Relaxed structures: P63mc GaN(11-20) on R-3c NaNO3(10-11)

2 cells of GaN(11-20) on 2 of NaNO3(10-11), with [0001] along [1-210]; the film is strained by +0.0% and −2.9% in the plane and +0.9% along its normal. The learned potential PET-MAD placed the film on the substrate, for up to three pairs of terminations. DFT then relaxed up to 6 Å on each side of the interface, with the rest of the substrate held and the rest of the film rigid, and the same atoms of each slab alone.

The strained slab of P63mc GaN(11-20) alone (48 Ga and 48 N atoms), relaxed in r2SCAN+rVV10:
96
Lattice="5.0344 0 0 0 11.029 0 0 0 30.72" pbc="T T F"
N 3.163 0.066 6.522
N 0.645 1.964 6.523
N 3.163 5.58 6.522
N 0.645 7.479 6.523
Ga 4.967 0.268 6.74
Ga 2.45 1.762 6.74
Ga 4.967 5.782 6.74
Ga 2.45 7.277 6.74
Ga 0.05 2.866 8.101
N 3.161 2.851 8.144
N 0.644 4.694 8.145
Ga 2.567 4.679 8.101
Ga 0.05 8.381 8.101
N 3.161 8.366 8.144
N 0.644 10.208 8.144
Ga 2.567 10.193 8.101
N 3.151 0.084 9.743
N 0.634 1.947 9.744
N 3.15 5.598 9.744
N 0.634 7.461 9.744
Ga 0.044 0.102 9.764
Ga 2.561 1.929 9.763
Ga 0.044 5.616 9.764
Ga 2.561 7.444 9.763
Ga 0.048 2.852 11.346
Ga 2.565 4.694 11.345
Ga 0.048 8.367 11.346
Ga 2.565 10.208 11.345
N 3.155 2.852 11.351
N 0.638 4.694 11.351
N 3.155 8.366 11.351
N 0.638 10.208 11.351
Ga 0.048 0.095 12.95
N 3.154 0.093 12.949
N 0.636 1.939 12.95
Ga 2.564 1.937 12.948
Ga 0.048 5.61 12.95
N 3.154 5.608 12.949
N 0.636 7.453 12.95
Ga 2.564 7.451 12.948
Ga 0.048 2.852 14.555
N 3.154 2.85 14.554
N 0.636 4.696 14.555
Ga 2.564 4.694 14.554
Ga 0.048 8.367 14.555
N 3.154 8.365 14.554
N 0.636 10.211 14.555
Ga 2.564 10.209 14.554
Ga 0.048 0.095 16.16
N 3.154 0.093 16.159
N 0.636 1.939 16.16
Ga 2.564 1.937 16.159
Ga 0.048 5.61 16.16
N 3.154 5.608 16.159
N 0.636 7.453 16.16
Ga 2.564 7.451 16.159
Ga 0.048 2.852 17.766
N 3.154 2.85 17.765
N 0.636 4.696 17.766
Ga 2.564 4.694 17.765
Ga 0.048 8.367 17.766
N 3.154 8.365 17.765
N 0.636 10.211 17.766
Ga 2.564 10.209 17.765
Ga 0.048 0.095 19.371
N 3.154 0.093 19.37
N 0.636 1.939 19.371
Ga 2.564 1.937 19.37
Ga 0.048 5.61 19.371
N 3.154 5.608 19.37
N 0.636 7.453 19.371
Ga 2.564 7.451 19.37
N 3.147 2.84 20.979
Ga 0.042 2.859 20.952
N 0.629 4.705 20.979
Ga 2.559 4.686 20.951
Ga 0.042 8.374 20.952
N 3.147 8.355 20.979
N 0.629 10.219 20.979
Ga 2.559 10.2 20.951
Ga 0.047 0.112 22.616
N 3.157 0.089 22.574
N 0.64 1.94 22.574
Ga 2.563 1.918 22.616
Ga 0.047 5.626 22.616
N 3.157 5.603 22.574
Ga 2.563 7.433 22.616
N 0.64 7.455 22.574
Ga 4.964 3.036 23.965
Ga 2.446 4.506 23.963
Ga 4.964 8.551 23.965
Ga 2.446 10.021 23.963
N 3.163 2.815 24.199
N 0.646 4.728 24.2
N 3.163 8.329 24.199
N 0.646 10.243 24.2
